Relaxed structures from a DFT study of these cases:
- a top Ga atom (originally bonded to 3 O) carrying 1 HCOO (the surface has 1 H on its O atoms) on bare β-Ga2O3(010)
- the reaction Ga(HCOO)* + HCOOH(g) → Ga(HCOO)2* + H* (on O) at a top Ga atom (originally bonded to 3 O) on bare β-Ga2O3(010)
- a top Ga atom (originally bonded to 3 O) carrying 2 HCOO (the surface has 2 H on its O atoms) on bare β-Ga2O3(010)

They can include metastable forms and reference structures, such as a clean host or a free molecule. Learned potentials proposed many of the starting structures, and made any amorphous part.

A slab (C2Ga48H4O76), relaxed in r2SCAN+rVV10 with the first 40 atoms held:
130
Lattice="11.595 0 0 -2.9132 11.8541 0 0 0 27.5" pbc="T T F"
O 1.456 0.069 6.014
O 7.253 0.069 6.014
O 1.499 3.641 6.036
O 7.296 3.641 6.036
O 4.134 3.983 6
O 9.931 3.983 6
O -1.263 7.878 6
O 4.535 7.878 6
O 1.372 8.219 6.035
O 7.17 8.219 6.035
O 1.416 11.791 6.014
O 7.213 11.791 6.014
Ga 1.415 1.8 6.404
Ga 7.213 1.8 6.404
Ga -0.049 4.481 6.366
Ga 5.748 4.481 6.366
Ga 2.92 7.38 6.366
Ga 8.718 7.38 6.366
Ga 1.456 10.06 6.404
Ga 7.253 10.06 6.404
Ga 4.34 0.983 7.488
Ga 10.137 0.983 7.488
Ga 3.006 4.064 7.471
Ga 8.803 4.064 7.471
Ga -0.135 7.796 7.471
Ga 5.663 7.796 7.471
Ga -1.469 10.877 7.488
Ga 4.329 10.877 7.488
O 0.099 5.854 7.574
O 5.896 5.854 7.574
O 2.772 6.006 7.574
O 8.57 6.006 7.574
O 0.068 2.008 7.723
O 5.866 2.008 7.723
O 2.818 2.07 7.684
O 8.616 2.07 7.684
O 0.053 9.79 7.684
O 5.85 9.79 7.684
O 2.803 9.852 7.722
O 8.6 9.852 7.722
O 4.179 4.077 9.04
O 4.467 7.78 9.042
O 4.298 0.013 9.116
O 10.097 0.021 9.105
O 1.539 3.869 9.123
O 7.361 3.878 9.098
O 9.984 4.085 9.05
O -1.322 7.804 9.053
O 1.307 7.998 9.134
O 7.092 7.99 9.116
O -1.419 11.839 9.098
Ga 7.137 1.874 9.248
Ga 0.004 4.928 9.197
Ga 5.805 4.898 9.168
Ga 2.849 6.939 9.186
Ga 8.65 6.961 9.176
Ga 1.569 9.973 9.235
Ga 7.327 9.976 9.245
O 4.376 11.814 9.151
Ga 1.326 1.89 9.266
Ga 2.977 3.991 10.51
Ga 8.78 4.034 10.516
Ga -0.143 7.844 10.531
Ga 5.651 7.826 10.511
Ga 10.107 1.034 10.638
O 2.779 2.057 10.633
O 8.569 2.078 10.638
Ga -1.468 10.847 10.616
Ga 4.319 1.022 10.656
O 5.937 1.88 10.723
O 2.754 5.895 10.666
O 5.847 5.918 10.674
O 0.027 5.953 10.707
O 8.631 5.96 10.688
O 0.107 9.797 10.693
O 5.88 9.785 10.684
O 2.757 9.968 10.74
O 8.525 9.958 10.733
O 0.152 1.839 10.769
Ga 4.36 10.879 10.751
O 7.304 3.913 12.045
O 4.191 3.999 12.019
O 10.03 4.026 12.035
O 4.385 7.745 12.016
O -1.399 7.946 12.096
O 1.374 7.979 12.148
O 7.134 7.976 12.123
O 9.971 0.028 12.184
O 1.445 3.834 12.151
Ga 5.749 4.885 12.213
Ga 1.574 9.974 12.234
O -1.357 11.756 12.249
O 4.264 0.023 12.253
Ga -0.015 4.963 12.301
Ga 2.834 6.801 12.283
Ga 8.67 6.926 12.273
Ga 7.311 9.987 12.312
Ga 1.179 1.838 12.444
Ga 7.026 1.93 12.354
O 4.342 11.847 12.371
Ga 8.726 4.09 13.336
Ga 5.658 7.814 13.321
Ga 2.891 4.039 13.379
Ga -0.047 7.725 13.391
Ga -1.493 10.372 13.437
O 5.749 9.579 13.64
Ga 9.984 1.151 13.676
Ga 4.315 1.251 13.657
O 2.752 2.224 13.71
O 5.778 2.241 13.66
O 8.546 2.312 13.678
O 2.875 9.809 13.691
O -0.002 1.847 13.847
O 2.92 5.79 13.787
O 8.444 5.837 13.762
O -0.081 5.999 13.795
O 5.943 6.017 13.763
O 0.089 9.554 13.805
O 8.475 9.882 13.789
H 6.967 5.939 13.947
Ga 4.494 10.895 13.967
H 2.346 9.719 14.491
O 6.145 11.819 14.86
O 4.335 0.266 15.31
O 3.612 11.606 15.563
C 6.654 11.131 15.889
C 5.375 0.013 15.981
H 7.65 11.492 16.19
O 6.067 10.238 16.432
H 5.25 0.007 17.071

A slab (C2Ga48H4O76), relaxed in r2SCAN+rVV10 with the first 40 atoms held:
130
Lattice="11.595 0 0 -2.9132 11.8541 0 0 0 27.5" pbc="T T F"
O 1.456 0.069 6.014
O 7.253 0.069 6.014
O 1.499 3.641 6.036
O 7.296 3.641 6.036
O 4.134 3.983 6
O 9.931 3.983 6
O -1.263 7.878 6
O 4.535 7.878 6
O 1.372 8.219 6.035
O 7.17 8.219 6.035
O 1.416 11.791 6.014
O 7.213 11.791 6.014
Ga 1.415 1.8 6.404
Ga 7.213 1.8 6.404
Ga -0.049 4.481 6.366
Ga 5.748 4.481 6.366
Ga 2.92 7.38 6.366
Ga 8.718 7.38 6.366
Ga 1.456 10.06 6.404
Ga 7.253 10.06 6.404
Ga 4.34 0.983 7.488
Ga 10.137 0.983 7.488
Ga 3.006 4.064 7.471
Ga 8.803 4.064 7.471
Ga -0.135 7.796 7.471
Ga 5.663 7.796 7.471
Ga -1.469 10.877 7.488
Ga 4.329 10.877 7.488
O 0.099 5.854 7.574
O 5.896 5.854 7.574
O 2.772 6.006 7.574
O 8.57 6.006 7.574
O 0.068 2.008 7.723
O 5.866 2.008 7.723
O 2.818 2.07 7.684
O 8.616 2.07 7.684
O 0.053 9.79 7.684
O 5.85 9.79 7.684
O 2.803 9.852 7.722
O 8.6 9.852 7.722
O 4.188 4.074 9.035
O 9.985 4.087 9.048
O 4.293 0.017 9.114
O 10.094 0.018 9.106
O 1.545 3.865 9.122
O 7.357 3.885 9.104
O -1.317 7.8 9.058
O 4.468 7.78 9.052
O 1.308 7.994 9.126
O 7.089 7.989 9.117
O -1.424 11.839 9.098
O 4.377 11.821 9.144
Ga 7.135 1.879 9.248
Ga 0.01 4.922 9.195
Ga 5.804 4.915 9.184
Ga 2.85 6.941 9.182
Ga 8.651 6.967 9.166
Ga 1.564 9.977 9.231
Ga 7.32 9.973 9.247
Ga 1.326 1.889 9.267
Ga 2.996 3.979 10.508
Ga 8.778 4.029 10.508
Ga -0.121 7.839 10.529
Ga 5.644 7.833 10.529
Ga 10.105 1.028 10.641
O 2.782 2.054 10.631
O 8.575 2.085 10.635
Ga -1.472 10.838 10.609
Ga 4.319 1.018 10.66
O 5.935 1.881 10.723
O 0.03 5.943 10.707
O 2.765 5.881 10.652
O 5.825 5.929 10.697
O 8.627 5.956 10.678
O 0.105 9.795 10.688
O 5.866 9.783 10.686
O 8.522 9.948 10.732
O 2.745 9.974 10.723
Ga 4.346 10.889 10.743
O 0.146 1.84 10.768
O 4.196 4.007 12.026
O 10.027 4.048 12.039
O 7.303 3.916 12.062
O 4.356 7.775 12.081
O -1.379 7.948 12.091
O 1.382 7.948 12.125
O 7.142 7.969 12.101
O 9.988 0.016 12.188
O 1.441 3.821 12.153
Ga 8.687 6.964 12.216
Ga 1.555 9.984 12.249
O -1.356 11.759 12.238
O 4.279 0.025 12.259
Ga 5.748 4.919 12.276
Ga -0.002 4.965 12.308
Ga 2.829 6.741 12.28
Ga 7.31 9.975 12.322
O 7.293 0.015 12.355
Ga 1.169 1.833 12.446
Ga 6.998 1.927 12.361
H 3.518 9.03 12.959
Ga 8.729 4.04 13.319
Ga 2.896 4.011 13.382
Ga -0.014 7.73 13.391
Ga 5.71 7.748 13.366
Ga -1.478 10.377 13.425
O 3.025 9.695 13.49
O 5.788 9.541 13.634
Ga 9.978 1.125 13.686
Ga 4.308 1.231 13.685
O 2.743 2.203 13.713
O 5.76 2.237 13.673
O 8.539 2.288 13.697
O -0.017 1.845 13.847
O 2.857 5.758 13.795
O 8.474 5.84 13.761
O -0.14 6.006 13.795
O 5.987 6.004 13.774
O 0.115 9.568 13.751
O 8.5 9.858 13.782
H 7.441 5.919 13.94
Ga 4.515 10.869 13.936
O 6.12 11.798 14.864
O 4.225 0.134 15.251
O 3.502 11.479 15.448
C 6.631 11.121 15.903
C 2.321 11.532 15.857
H 7.622 11.495 16.204
O 6.051 10.226 16.447
H 2.134 11.166 16.875

A slab (C2Ga48H4O76), relaxed in r2SCAN+rVV10 with the first 40 atoms held:
130
Lattice="11.595 0 0 -2.9132 11.8541 0 0 0 27.5" pbc="T T F"
O 1.456 0.069 6.014
O 7.253 0.069 6.014
O 1.499 3.641 6.036
O 7.296 3.641 6.036
O 4.134 3.983 6
O 9.931 3.983 6
O -1.263 7.878 6
O 4.535 7.878 6
O 1.372 8.219 6.035
O 7.17 8.219 6.035
O 1.416 11.791 6.014
O 7.213 11.791 6.014
Ga 1.415 1.8 6.404
Ga 7.213 1.8 6.404
Ga -0.049 4.481 6.366
Ga 5.748 4.481 6.366
Ga 2.92 7.38 6.366
Ga 8.718 7.38 6.366
Ga 1.456 10.06 6.404
Ga 7.253 10.06 6.404
Ga 4.34 0.983 7.488
Ga 10.137 0.983 7.488
Ga 3.006 4.064 7.471
Ga 8.803 4.064 7.471
Ga -0.135 7.796 7.471
Ga 5.663 7.796 7.471
Ga -1.469 10.877 7.488
Ga 4.329 10.877 7.488
O 0.099 5.854 7.574
O 5.896 5.854 7.574
O 2.772 6.006 7.574
O 8.57 6.006 7.574
O 0.068 2.008 7.723
O 5.866 2.008 7.723
O 2.818 2.07 7.684
O 8.616 2.07 7.684
O 0.053 9.79 7.684
O 5.85 9.79 7.684
O 2.803 9.852 7.722
O 8.6 9.852 7.722
O 4.187 4.079 9.041
O 10.003 4.091 9.046
O -1.345 7.779 9.032
O 10.1 0.023 9.113
O 1.557 3.895 9.113
O 7.387 3.887 9.1
O 4.478 7.772 9.088
O 7.081 7.988 9.136
O -1.408 11.829 9.106
O 4.378 11.823 9.132
O 1.406 11.852 9.067
Ga 1.333 1.896 9.241
Ga 7.167 1.884 9.211
Ga 0.021 4.941 9.199
Ga 5.816 4.899 9.158
Ga 2.862 6.927 9.219
Ga 8.617 6.95 9.185
O 1.307 7.973 9.153
Ga 1.577 9.951 9.266
Ga 7.328 9.962 9.254
Ga 4.341 1.126 10.506
Ga 2.992 4.012 10.528
Ga 8.833 4.066 10.525
Ga -0.207 7.818 10.506
O 2.768 2.083 10.584
O 8.603 2.076 10.641
Ga 5.639 7.83 10.611
Ga -1.459 10.81 10.614
Ga 10.158 1.026 10.651
O 0.178 1.866 10.742
O 5.977 1.926 10.695
O 0.098 5.946 10.727
O 2.819 5.911 10.745
O 5.872 5.923 10.656
O 8.644 5.974 10.714
O 0.1 9.729 10.688
O 5.89 9.789 10.676
Ga 4.352 10.858 10.714
O 2.757 9.943 10.781
O 8.509 9.953 10.752
O 4.081 0.039 11.933
O 4.321 3.858 11.966
O 10.107 3.997 12.016
O 7.373 3.879 12.061
O -1.352 7.899 12.099
O 10.028 0.098 12.241
Ga 7.257 1.897 12.185
O 1.586 3.792 12.176
Ga 5.824 4.875 12.158
O 4.434 7.782 12.164
O 7.1 7.95 12.233
O -1.428 11.713 12.248
O 7.292 0.007 12.278
Ga 0.077 4.911 12.321
Ga 8.666 6.932 12.335
Ga 1.536 10.04 12.302
Ga 7.231 10.029 12.332
Ga 1.284 1.785 12.365
Ga 2.92 6.772 12.403
O 1.573 8.07 12.407
Ga 8.807 4.129 13.35
Ga 3.073 3.838 13.367
Ga 0.01 7.725 13.406
Ga -1.584 10.321 13.437
Ga 4.474 0.83 13.52
Ga 5.702 7.876 13.55
O 5.702 9.778 13.531
Ga 10.143 1.227 13.706
O 3.018 2.006 13.7
O 5.915 2.021 13.698
O 8.623 2.319 13.69
O 5.761 5.875 13.708
O 0.138 1.989 13.772
O 3.161 5.6 13.826
O 8.666 5.846 13.789
O 0.162 5.988 13.773
O 0.005 9.564 13.788
O 8.395 9.836 13.795
Ga 4.215 10.785 13.905
O 2.352 10.951 13.882
H 4.822 5.742 14.027
H 6.481 1.818 14.46
O 7.579 0.182 15.324
O 9.816 0.406 15.421
O 5.254 7.725 15.408
O 3.811 9.461 15.49
C 8.681 0.281 15.932
C 4.411 8.488 15.974
H 8.641 0.268 17.029
H 4.192 8.223 17.019

A slab (C2Ga48H4O76), relaxed in r2SCAN+rVV10 with the first 40 atoms held:
130
Lattice="11.595 0 0 -2.9132 11.8541 0 0 0 27.5" pbc="T T F"
O 1.456 0.069 6.014
O 7.253 0.069 6.014
O 1.499 3.641 6.036
O 7.296 3.641 6.036
O 4.134 3.983 6
O 9.931 3.983 6
O -1.263 7.878 6
O 4.535 7.878 6
O 1.372 8.219 6.035
O 7.17 8.219 6.035
O 1.416 11.791 6.014
O 7.213 11.791 6.014
Ga 1.415 1.8 6.404
Ga 7.213 1.8 6.404
Ga -0.049 4.481 6.366
Ga 5.748 4.481 6.366
Ga 2.92 7.38 6.366
Ga 8.718 7.38 6.366
Ga 1.456 10.06 6.404
Ga 7.253 10.06 6.404
Ga 4.34 0.983 7.488
Ga 10.137 0.983 7.488
Ga 3.006 4.064 7.471
Ga 8.803 4.064 7.471
Ga -0.135 7.796 7.471
Ga 5.663 7.796 7.471
Ga -1.469 10.877 7.488
Ga 4.329 10.877 7.488
O 0.099 5.854 7.574
O 5.896 5.854 7.574
O 2.772 6.006 7.574
O 8.57 6.006 7.574
O 0.068 2.008 7.723
O 5.866 2.008 7.723
O 2.818 2.07 7.684
O 8.616 2.07 7.684
O 0.053 9.79 7.684
O 5.85 9.79 7.684
O 2.803 9.852 7.722
O 8.6 9.852 7.722
O 4.191 4.063 9.035
O 9.989 4.071 9.049
O 4.469 7.788 9.038
O 4.3 0.013 9.111
O 10.088 0.024 9.102
O 1.547 3.866 9.128
O 7.366 3.87 9.106
O -1.321 7.806 9.052
O 1.31 7.994 9.14
O 7.096 7.996 9.112
O -1.414 11.845 9.094
O 4.369 11.822 9.145
Ga 7.129 1.878 9.223
Ga 0.01 4.925 9.199
Ga 5.81 4.904 9.177
Ga 2.859 6.936 9.19
Ga 8.648 6.964 9.181
Ga 1.562 9.968 9.231
Ga 7.329 9.974 9.248
Ga 1.329 1.895 9.262
Ga 3.011 3.983 10.519
Ga 8.79 4.055 10.519
Ga -0.148 7.843 10.535
Ga 5.652 7.833 10.524
Ga 4.318 1.02 10.643
Ga 10.111 1.01 10.645
O 2.785 2.05 10.633
Ga -1.467 10.866 10.62
O 5.935 1.877 10.725
O 8.552 2.059 10.662
O 0.022 5.945 10.711
O 2.774 5.883 10.668
O 5.841 5.926 10.668
O 8.641 5.961 10.691
O 0.106 9.812 10.691
O 5.887 9.803 10.669
O 2.74 9.993 10.739
O 8.523 9.992 10.741
Ga 4.357 10.863 10.734
O 0.151 1.816 10.766
O 4.232 3.954 12.039
O 10.034 3.955 12.021
O 4.379 7.828 11.991
O 1.437 3.808 12.144
O 7.282 3.91 12.058
O -1.399 7.971 12.09
O 1.38 7.985 12.132
O 7.14 7.979 12.093
O 9.955 0.03 12.203
Ga 7.161 1.936 12.206
Ga 1.556 9.955 12.231
O 4.293 0.034 12.26
Ga -0.034 4.943 12.303
Ga 5.753 4.981 12.277
Ga 2.872 6.83 12.27
Ga 8.661 6.92 12.303
Ga 7.299 9.962 12.325
O -1.332 11.765 12.267
Ga 1.152 1.847 12.444
O 4.339 11.852 12.356
Ga 8.715 4.14 13.337
Ga 5.681 7.729 13.342
Ga 2.891 4.08 13.351
Ga -0.046 7.699 13.373
Ga -1.494 10.334 13.412
O 5.772 9.534 13.629
Ga 4.205 1.182 13.675
Ga 9.967 1.167 13.68
O 5.802 2.148 13.68
O 2.756 2.256 13.736
O 8.501 2.325 13.691
O 2.887 9.84 13.678
O 2.828 5.814 13.766
O 8.666 5.862 13.768
O -0.025 5.982 13.788
O 5.767 6.002 13.768
O 0.103 9.545 13.787
O 8.469 9.902 13.8
O -0.018 1.856 13.858
Ga 4.532 10.848 13.919
H 6.341 2.012 14.471
H 2.46 9.507 14.474
O 6.102 11.821 14.849
O 4.229 0.269 15.347
O 3.533 11.761 15.433
C 6.527 11.129 15.911
C 2.384 11.754 15.921
H 7.517 11.449 16.268
O 5.866 10.265 16.419
H 2.263 11.417 16.959

A slab (C2Ga48H4O76), relaxed in r2SCAN+rVV10 with the first 40 atoms held:
130
Lattice="11.595 0 0 -2.9132 11.8541 0 0 0 27.5" pbc="T T F"
O 1.456 0.069 6.014
O 7.253 0.069 6.014
O 1.499 3.641 6.036
O 7.296 3.641 6.036
O 4.134 3.983 6
O 9.931 3.983 6
O -1.263 7.878 6
O 4.535 7.878 6
O 1.372 8.219 6.035
O 7.17 8.219 6.035
O 1.416 11.791 6.014
O 7.213 11.791 6.014
Ga 1.415 1.8 6.404
Ga 7.213 1.8 6.404
Ga -0.049 4.481 6.366
Ga 5.748 4.481 6.366
Ga 2.92 7.38 6.366
Ga 8.718 7.38 6.366
Ga 1.456 10.06 6.404
Ga 7.253 10.06 6.404
Ga 4.34 0.983 7.488
Ga 10.137 0.983 7.488
Ga 3.006 4.064 7.471
Ga 8.803 4.064 7.471
Ga -0.135 7.796 7.471
Ga 5.663 7.796 7.471
Ga -1.469 10.877 7.488
Ga 4.329 10.877 7.488
O 0.099 5.854 7.574
O 5.896 5.854 7.574
O 2.772 6.006 7.574
O 8.57 6.006 7.574
O 0.068 2.008 7.723
O 5.866 2.008 7.723
O 2.818 2.07 7.684
O 8.616 2.07 7.684
O 0.053 9.79 7.684
O 5.85 9.79 7.684
O 2.803 9.852 7.722
O 8.6 9.852 7.722
O 4.204 4.081 9.038
O 9.998 4.085 9.032
O -1.347 7.786 9.03
O 4.476 7.782 9.045
O 4.291 0.015 9.12
O 10.102 0.026 9.126
O 1.575 3.872 9.102
O 7.356 3.882 9.134
O 1.292 7.986 9.117
O 7.111 7.993 9.141
O -1.416 11.83 9.112
O 4.349 11.84 9.115
Ga 1.329 1.883 9.245
Ga 0.027 4.904 9.179
Ga 5.816 4.931 9.187
Ga 8.635 6.926 9.196
Ga 2.854 6.956 9.171
Ga 1.542 9.968 9.206
Ga 7.131 1.893 9.275
Ga 7.33 9.981 9.278
Ga 3.01 4.01 10.504
Ga 8.834 4 10.515
Ga -0.183 7.799 10.491
Ga 5.659 7.886 10.533
O 2.78 2.07 10.647
O 8.585 2.083 10.627
O 5.865 9.793 10.607
Ga 4.346 10.833 10.647
Ga 4.313 1.016 10.665
Ga 10.107 1.017 10.679
O 0.134 1.889 10.724
O 0.06 5.925 10.682
O 2.845 5.925 10.664
O 8.608 5.909 10.706
O 5.866 5.977 10.691
O 0.082 9.767 10.657
O 2.729 9.953 10.725
Ga -1.461 10.872 10.669
O 5.923 1.877 10.766
O 8.538 9.985 10.782
O 4.268 4 12.01
O 10.033 3.988 12.05
O -1.363 7.84 12.04
O 1.506 3.921 12.071
O 4.441 7.926 12.066
O 1.461 7.971 12.133
Ga 1.43 9.934 12.126
O 1.603 0.013 12.219
O 7.222 3.837 12.184
Ga 5.793 4.975 12.231
Ga 2.938 6.865 12.243
O 1.363 11.819 12.234
O 4.378 11.851 12.228
O 10.056 0.056 12.293
Ga 1.238 1.922 12.328
Ga -0.026 4.967 12.299
Ga 8.685 6.858 12.326
O 7.218 8.003 12.256
Ga 6.906 1.9 12.452
Ga 7.662 10.016 12.507
Ga 2.926 4.091 13.317
Ga -0.033 7.739 13.338
Ga 8.71 4.065 13.375
Ga 5.708 7.958 13.438
Ga 4.127 1.079 13.733
Ga 10.125 1.283 13.694
O 2.776 2.331 13.685
O 8.549 2.258 13.721
O 0.252 9.549 13.66
O 6.108 9.753 13.689
Ga -1.147 10.79 13.749
Ga 4.735 10.919 13.714
O 0.102 2.062 13.763
O 3.081 5.83 13.767
O 8.574 5.795 13.791
O 0.085 6.017 13.777
O 5.643 6.073 13.78
O 5.755 1.763 13.892
O 8.877 9.991 13.885
H 4.661 5.962 14.016
O 3.13 9.896 14.002
C 3.218 8.862 14.773
O 2.855 0.062 14.866
O 4.232 8.176 14.945
H 2.314 0.812 15.162
H 2.291 8.591 15.295
O 9.875 0.445 15.437
O 4.812 11.626 15.456
C 8.808 0.137 16.003
H 8.788 0.174 17.098

A slab (C2Ga48H4O76), relaxed in r2SCAN+rVV10 with the first 40 atoms held:
130
Lattice="11.595 0 0 -2.9132 11.8541 0 0 0 27.5" pbc="T T F"
O 1.456 0.069 6.014
O 7.253 0.069 6.014
O 1.499 3.641 6.036
O 7.296 3.641 6.036
O 4.134 3.983 6
O 9.931 3.983 6
O -1.263 7.878 6
O 4.535 7.878 6
O 1.372 8.219 6.035
O 7.17 8.219 6.035
O 1.416 11.791 6.014
O 7.213 11.791 6.014
Ga 1.415 1.8 6.404
Ga 7.213 1.8 6.404
Ga -0.049 4.481 6.366
Ga 5.748 4.481 6.366
Ga 2.92 7.38 6.366
Ga 8.718 7.38 6.366
Ga 1.456 10.06 6.404
Ga 7.253 10.06 6.404
Ga 4.34 0.983 7.488
Ga 10.137 0.983 7.488
Ga 3.006 4.064 7.471
Ga 8.803 4.064 7.471
Ga -0.135 7.796 7.471
Ga 5.663 7.796 7.471
Ga -1.469 10.877 7.488
Ga 4.329 10.877 7.488
O 0.099 5.854 7.574
O 5.896 5.854 7.574
O 2.772 6.006 7.574
O 8.57 6.006 7.574
O 0.068 2.008 7.723
O 5.866 2.008 7.723
O 2.818 2.07 7.684
O 8.616 2.07 7.684
O 0.053 9.79 7.684
O 5.85 9.79 7.684
O 2.803 9.852 7.722
O 8.6 9.852 7.722
O 4.204 4.084 9.038
O 9.995 4.085 9.033
O -1.35 7.788 9.029
O 4.473 7.783 9.043
O 4.293 0.012 9.117
O 10.103 0.025 9.126
O 1.575 3.875 9.098
O 7.354 3.882 9.132
O 1.289 7.986 9.12
O 7.109 7.996 9.143
O -1.413 11.827 9.115
O 4.35 11.837 9.118
Ga 1.336 1.883 9.242
Ga 0.025 4.903 9.179
Ga 5.815 4.932 9.188
Ga 8.632 6.929 9.194
Ga 2.851 6.955 9.172
Ga 1.544 9.967 9.203
Ga 7.134 1.89 9.273
Ga 7.331 9.982 9.282
Ga 3.009 4.009 10.504
Ga 8.824 4.003 10.513
Ga -0.188 7.795 10.489
Ga 5.65 7.889 10.531
O 2.788 2.068 10.631
O 8.586 2.078 10.627
O 5.864 9.792 10.609
Ga 4.319 1.015 10.662
Ga 10.111 1.018 10.68
O 0.142 1.881 10.72
O 0.062 5.924 10.684
O 2.853 5.927 10.666
O 8.605 5.914 10.702
O 5.865 5.982 10.691
O 0.078 9.766 10.663
O 2.73 9.946 10.724
Ga 4.345 10.833 10.653
Ga -1.46 10.88 10.677
O 5.929 1.873 10.765
O 8.54 9.995 10.792
O 4.272 3.991 12.009
O 10.024 3.997 12.037
O -1.358 7.838 12.042
O 1.52 3.927 12.053
O 4.447 7.926 12.078
O 1.473 7.971 12.144
Ga 1.422 9.932 12.116
O 1.611 0.024 12.235
O 7.232 3.844 12.166
Ga 5.794 4.969 12.227
O 1.373 11.817 12.227
O 4.371 11.839 12.243
O 10.06 0.059 12.298
Ga 1.234 1.933 12.333
Ga -0.023 4.948 12.297
Ga 2.946 6.857 12.25
Ga 8.691 6.853 12.325
O 7.236 8.012 12.271
Ga 6.915 1.902 12.448
Ga 7.674 10.023 12.523
Ga 2.929 4.07 13.317
Ga -0.025 7.717 13.334
Ga 8.712 4.066 13.371
Ga 5.726 7.953 13.44
O 2.755 2.3 13.648
Ga 4.133 1.102 13.726
Ga 10.121 1.299 13.688
O 0.053 2.157 13.714
O 8.536 2.26 13.716
O 0.25 9.525 13.678
O 6.118 9.752 13.699
Ga 4.744 10.917 13.731
O 3.089 5.812 13.769
O 8.582 5.795 13.793
O 0.092 5.999 13.776
O 5.656 6.065 13.776
Ga -1.132 10.814 13.755
O 5.756 1.795 13.881
O 8.89 10.026 13.906
H 4.677 5.951 14.018
O 3.146 9.893 14.087
C 3.254 8.831 14.812
O 0.129 11.822 14.869
O 4.275 8.149 14.958
H 0.653 11.1 15.242
H 2.333 8.52 15.325
O 9.891 0.468 15.433
O 4.829 11.644 15.466
C 8.827 0.162 16.006
H 8.812 0.209 17.101

A slab (C2Ga48H4O76), relaxed in r2SCAN+rVV10 with the first 40 atoms held:
130
Lattice="11.595 0 0 -2.9132 11.8541 0 0 0 27.5" pbc="T T F"
O 1.456 0.069 6.014
O 7.253 0.069 6.014
O 1.499 3.641 6.036
O 7.296 3.641 6.036
O 4.134 3.983 6
O 9.931 3.983 6
O -1.263 7.878 6
O 4.535 7.878 6
O 1.372 8.219 6.035
O 7.17 8.219 6.035
O 1.416 11.791 6.014
O 7.213 11.791 6.014
Ga 1.415 1.8 6.404
Ga 7.213 1.8 6.404
Ga -0.049 4.481 6.366
Ga 5.748 4.481 6.366
Ga 2.92 7.38 6.366
Ga 8.718 7.38 6.366
Ga 1.456 10.06 6.404
Ga 7.253 10.06 6.404
Ga 4.34 0.983 7.488
Ga 10.137 0.983 7.488
Ga 3.006 4.064 7.471
Ga 8.803 4.064 7.471
Ga -0.135 7.796 7.471
Ga 5.663 7.796 7.471
Ga -1.469 10.877 7.488
Ga 4.329 10.877 7.488
O 0.099 5.854 7.574
O 5.896 5.854 7.574
O 2.772 6.006 7.574
O 8.57 6.006 7.574
O 0.068 2.008 7.723
O 5.866 2.008 7.723
O 2.818 2.07 7.684
O 8.616 2.07 7.684
O 0.053 9.79 7.684
O 5.85 9.79 7.684
O 2.803 9.852 7.722
O 8.6 9.852 7.722
O 4.208 4.068 9.038
O 10.002 4.06 9.034
O -1.335 7.79 9.034
O 4.297 0.02 9.117
O 10.084 0.03 9.122
O 1.574 3.865 9.111
O 7.363 3.87 9.138
O 4.489 7.788 9.052
O 1.298 7.988 9.115
O 7.12 7.996 9.132
O -1.413 11.84 9.109
O 4.35 11.846 9.108
Ga 1.328 1.889 9.247
Ga 7.117 1.895 9.237
Ga 0.029 4.904 9.182
Ga 5.815 4.932 9.197
Ga 8.645 6.936 9.196
Ga 2.868 6.959 9.174
Ga 1.531 9.967 9.208
Ga 7.333 9.976 9.272
Ga 3.027 4.014 10.52
Ga 8.837 4.018 10.511
Ga -0.164 7.808 10.503
Ga 5.683 7.873 10.559
O 5.872 9.799 10.602
Ga 4.342 10.81 10.619
Ga 4.314 1.025 10.652
Ga 10.104 0.979 10.692
O 0.118 1.863 10.726
O 5.928 1.878 10.748
O 2.783 2.07 10.656
O 8.55 2.056 10.69
O 0.044 5.921 10.684
O 2.831 5.92 10.658
O 8.615 5.906 10.698
O 5.861 5.964 10.69
O 0.089 9.797 10.659
O 2.717 9.968 10.724
Ga -1.454 10.89 10.673
O 8.534 10.033 10.775
O 10.041 3.946 12.035
O 4.263 4.004 12.037
O -1.386 7.871 12.017
O 1.479 3.884 12.086
O 4.427 7.941 12.059
O 1.419 7.976 12.094
O 1.633 0.039 12.231
O 7.214 3.841 12.194
Ga 2.931 6.876 12.242
O 7.211 8.017 12.166
Ga 1.447 9.93 12.153
O 1.402 11.85 12.246
O 4.368 11.825 12.213
O 10.015 0.032 12.307
Ga 1.193 1.944 12.334
Ga 7.128 1.894 12.252
Ga -0.032 4.97 12.303
Ga 5.772 5.038 12.306
Ga 8.667 6.871 12.318
Ga 7.608 9.962 12.481
Ga 2.92 4.17 13.337
Ga -0.062 7.733 13.321
Ga 8.717 4.091 13.355
Ga 5.694 7.818 13.457
Ga 4.693 10.79 13.649
Ga 3.983 1.057 13.697
Ga 10.103 1.237 13.719
O 8.531 2.257 13.72
O 0.212 9.553 13.653
O 6.071 9.648 13.692
Ga -1.205 10.763 13.732
O 5.758 1.654 13.827
O 0.096 1.986 13.805
O 2.793 2.407 13.778
O 8.691 5.812 13.787
O 2.851 5.89 13.751
O -0.001 6.019 13.778
O 5.811 6.06 13.783
O 3.017 9.888 13.87
O 8.813 9.996 13.874
H 6.049 2.146 14.603
C 3.066 8.871 14.707
O 2.79 0.06 14.869
O 4.081 8.253 14.985
H 2.096 8.61 15.149
H 2.236 0.801 15.168
O 9.803 0.386 15.444
O 4.733 11.593 15.369
C 8.721 0.054 15.964
H 8.678 0.034 17.06
